Relaxed surfaces of HgGa4Sb4Te (Cm)

Miller indices refer to the conventional cell with roughly a = 14.5 Å, b = 4.4 Å, c = 10.7 Å, beta = 119.5°. A slab's termination, or an adsorbate's site, needn't be the most stable one. Unless it was free, the lattice is the bulk crystal's, which may come from another functional.

A (001) slab (8 Ga, 2 Hg, 8 Sb and 2 Te atoms), relaxed in r2SCAN+rVV10 with the first 8 atoms held:
20
Lattice="4.3419 0 0 -2.171 7.2632 0 0 0 31.2851" pbc="T T F"
Ga 2.171 4.614 12.477
Sb 2.171 2.023 13.097
Ga 0 1.352 14.452
Te 2.171 5.97 14.767
Hg 0 5.157 16.518
Sb 0 2.44 16.839
Ga 2.171 1.907 18.247
Sb 0 6.614 18.834
Sb 2.169 4.087 7.102
Hg 2.171 6.653 7.809
Ga -0.001 3.959 8.677
Sb -0.003 1.443 9.549
Ga 2.169 0.646 10.834
Sb 0 5.257 11.089
Ga 2.171 5.93 20.164
Sb 2.176 3.291 20.537
Ga 0.006 2.735 21.954
Sb 0.002 0.072 22.492
Ga 0.002 6.146 23.339
Te 0.013 3.837 24.323

A (010) slab (20 Ga, 5 Hg, 20 Sb and 5 Te atoms), relaxed in r2SCAN+rVV10:
50
Lattice="10.7477 0 0 3.6514 12.6751 0 0 0 22.9639" pbc="T T F"
Sb 2.983 0.076 6.838
Sb 9.798 2.881 6.849
Te 6.061 4.866 6.878
Sb 2.817 7.629 6.907
Sb 9.958 10.135 6.917
Hg 0.329 0.499 7.397
Ga 7.363 2.727 7.685
Ga 3.614 5.271 7.721
Ga 11.046 7.863 7.677
Ga 7.442 10.417 7.656
Ga 3.572 1.045 9.23
Ga 10.635 3.68 9.241
Hg 7.182 6.36 9.178
Ga 10.683 11.206 9.242
Te 13.341 11.24 9.207
Sb 9.919 6.211 9.338
Ga 3.486 8.73 9.253
Sb 6.134 8.882 9.32
Sb 6.226 1.092 9.353
Sb 2.569 3.537 9.354
Hg 0.002 0.008 11.482
Ga 7.119 2.373 11.482
Sb 9.737 2.569 11.482
Te 6.089 4.845 11.482
Ga 3.412 4.899 11.482
Sb 2.679 7.486 11.482
Ga 10.755 7.521 11.482
Ga 7.164 10.043 11.482
Sb 9.839 10.015 11.482
Sb 6.401 12.566 11.482
Sb 6.226 1.092 13.611
Sb 2.569 3.537 13.61
Sb 9.919 6.211 13.625
Sb 6.134 8.882 13.644
Ga 3.572 1.045 13.733
Ga 10.635 3.68 13.723
Ga 3.486 8.73 13.711
Ga 10.683 11.206 13.722
Hg 7.182 6.36 13.786
Te 13.341 11.24 13.757
Ga 3.614 5.271 15.243
Ga 7.363 2.727 15.278
Ga 11.046 7.863 15.287
Ga 7.442 10.417 15.308
Hg 0.329 0.499 15.566
Sb 9.958 10.135 16.047
Sb 2.983 0.076 16.126
Sb 9.798 2.881 16.115
Te 6.061 4.866 16.086
Sb 2.817 7.629 16.057

A (001) slab (16 Ga, 4 Hg, 16 Sb and 4 Te atoms), relaxed in r2SCAN+rVV10 with the first 20 atoms held:
40
Lattice="4.3419 0 0 0 14.5264 0 0 0 33.036" pbc="T T F"
Ga 2.171 4.614 12.477
Ga 0 11.877 12.477
Sb 2.171 2.023 13.097
Sb 0 9.287 13.097
Ga 0 1.352 14.452
Ga 2.171 8.615 14.452
Te 2.171 5.97 14.767
Te 0 13.233 14.767
Hg 0 5.157 16.518
Hg 2.171 12.42 16.518
Sb 0 2.44 16.839
Sb 2.171 9.703 16.839
Ga 2.171 1.907 18.247
Ga 0 9.17 18.247
Sb 0 6.614 18.834
Sb 2.171 13.877 18.834
Ga 2.171 5.949 20.175
Ga 0 13.212 20.175
Sb 2.171 3.308 20.512
Sb 0 10.571 20.512
Sb 0 11.363 7.18
Sb 2.171 5.783 7.676
Hg 0 13.964 7.894
Ga 2.171 10.99 8.688
Ga 0 4.567 8.767
Sb 0 1.764 9.338
Sb 2.171 8.249 9.375
Ga 2.171 0.828 10.676
Ga 0 7.9 10.847
Sb 2.171 12.537 11.033
Sb 0 5.32 11.283
Ga 0 2.671 21.898
Ga 2.171 10.112 21.988
Sb 0 0.043 22.421
Sb 2.171 7.374 22.511
Ga 0 6.164 23.339
Ga 2.171 13.635 23.578
Te 0 3.797 24.314
Te 2.171 11.21 24.359
Hg 2.171 1.316 25.157

A (30-2) slab (20 Ga, 5 Hg, 20 Sb and 5 Te atoms), relaxed in r2SCAN+rVV10 with the first 10 atoms held:
50
Lattice="4.3419 0 0 0 31.12 0 0 0 23.2836" pbc="T T F"
Sb 0 23.257 11.518
Hg 2.171 2.928 11.648
Te 0 4.858 11.634
Ga 2.171 21.756 11.637
Ga 2.171 28.13 11.618
Ga 2.171 9.298 11.738
Ga 2.171 15.612 11.702
Sb 0 17.124 11.73
Sb 0 29.647 11.683
Sb 0 10.795 11.766
Sb 0 10.958 6.72
Sb 0 29.644 7.048
Sb 0 17.342 7.116
Te 0 23.816 7.068
Sb 0 4.865 7.215
Ga 2.171 9.762 7.621
Ga 2.171 28.385 7.815
Ga 2.171 3.572 7.934
Ga 2.171 16.095 7.884
Hg 2.171 22.205 7.853
Sb 2.171 1.404 9.343
Hg 0 11.995 9.292
Ga 0 6.366 9.393
Ga 0 31.007 9.356
Sb 2.171 7.885 9.5
Te 2.171 14.073 9.51
Ga 0 18.6 9.482
Ga 0 24.928 9.46
Sb 2.171 20.116 9.567
Sb 2.171 26.445 9.573
Sb 2.171 13.915 13.739
Sb 2.171 20.302 13.842
Te 2.171 26.508 13.76
Ga 0 6.244 13.944
Sb 2.171 7.753 13.881
Ga 0 12.388 13.892
Ga 0 18.77 13.871
Sb 2.171 1.418 13.954
Hg 0 24.45 13.997
Ga 0 31.029 13.984
Ga 2.171 3.521 15.448
Ga 2.171 9.826 15.497
Hg 2.171 16.005 15.453
Ga 2.171 28.459 15.465
Ga 2.171 22.179 15.711
Sb 0 4.808 16.167
Sb 0 11.112 16.248
Te 0 17.602 16.238
Sb 0 29.67 16.292
Sb 0 23.408 16.564

A (510) slab (20 Ga, 5 Hg, 20 Sb and 5 Te atoms), relaxed in r2SCAN+rVV10 with the first 10 atoms held:
50
Lattice="10.7477 0 0 -3.5482 12.5695 0 0 0 23.2933" pbc="T T F"
Sb 2.588 0.032 11.525
Hg 0.087 7.578 11.518
Ga 3.556 2.489 11.624
Sb 2.819 7.507 11.639
Sb 6.216 2.43 11.724
Ga 7.043 4.947 11.719
Ga 3.664 10.005 11.667
Sb 6.318 9.988 11.695
Ga 7.173 12.493 11.712
Te -1.044 4.914 11.775
Sb -0.919 5.02 6.755
Sb -0.495 12.44 6.948
Sb 6.493 2.331 7.105
Sb 2.735 7.289 7.094
Te 6.158 9.773 7.242
Ga 0.161 7.189 7.743
Hg -3.084 12.225 7.727
Ga 3.954 2.19 7.794
Ga 7.472 4.686 7.775
Ga 3.628 9.58 7.9
Hg -0.017 3.917 9.147
Sb -0.975 8.904 9.346
Ga 3.631 6.284 9.422
Ga -0.003 11.384 9.35
Ga 7.037 1.265 9.47
Sb 2.745 3.788 9.46
Sb 6.296 6.242 9.528
Ga 7.151 8.741 9.496
Te 9.704 1.194 9.574
Sb 2.654 11.307 9.582
Sb 2.601 3.775 13.73
Sb 9.846 1.214 13.829
Sb 2.737 11.304 13.82
Ga 7.185 1.227 13.942
Ga 3.532 6.248 13.862
Sb 6.202 6.168 13.911
Ga 7.048 8.69 13.949
Te -1.025 8.793 13.919
Hg -0.026 11.597 13.917
Ga -0.025 3.72 13.974
Ga 0.225 7.078 15.425
Ga 7.458 4.526 15.547
Ga 3.838 9.631 15.467
Hg 3.967 2.296 15.584
Ga 7.319 12.094 15.56
Sb 2.731 7.349 16.16
Sb 6.585 2.198 16.346
Sb -0.782 4.819 16.277
Sb 6.341 9.766 16.286
Te -1.04 12.448 16.44

A (11-4) slab (20 Ga, 5 Hg, 20 Sb and 5 Te atoms), relaxed in r2SCAN+rVV10 with the first 10 atoms held:
50
Lattice="7.5807 0 0 2.4235 17.8063 0 0 0 23.3142" pbc="T T F"
Te 7.585 7.948 11.522
Sb 5.098 0.888 11.622
Ga 5.042 3.536 11.562
Ga 0.047 0.068 11.734
Sb 2.56 4.493 11.698
Ga 2.539 7.138 11.653
Sb 4.825 11.667 11.656
Ga 4.935 14.306 11.677
Hg 7.428 10.836 11.792
Sb 2.486 15.238 11.79
Te 2.511 15.046 6.861
Sb 4.624 0.779 6.962
Sb 7.465 7.9 7.05
Sb 2.314 4.37 7.14
Sb 4.887 11.462 7.098
Hg 7.119 0.006 7.737
Ga 4.61 3.259 7.779
Ga 4.661 13.995 7.798
Ga 2.167 6.875 7.873
Ga 7.165 10.378 7.862
Ga 6.317 7.069 9.308
Ga 3.773 0.102 9.394
Sb 6.332 4.415 9.429
Ga 3.799 10.707 9.407
Te 8.868 11.616 9.369
Hg 8.858 14.596 9.387
Ga 1.303 3.592 9.496
Sb 3.837 8.048 9.515
Sb 6.163 15.25 9.508
Sb 1.299 0.959 9.602
Te 6.356 4.469 13.703
Ga 3.824 -0.002 13.781
Sb 3.642 8.154 13.821
Sb 6.289 15.159 13.818
Sb 1.359 1.02 13.865
Ga 1.327 3.692 13.935
Ga 3.735 10.808 13.927
Sb 8.854 11.717 13.956
Ga 8.828 14.36 13.977
Hg 6.288 7.38 14.188
Ga 4.646 14.021 15.515
Ga 9.844 17.496 15.492
Hg 4.443 3.499 15.556
Ga 2.022 7.07 15.569
Ga 7.209 10.564 15.607
Te 5.056 0.7 16.056
Sb 2.058 4.539 16.328
Sb 4.846 11.515 16.254
Sb 2.357 15.049 16.337
Sb 7.466 8.143 16.579
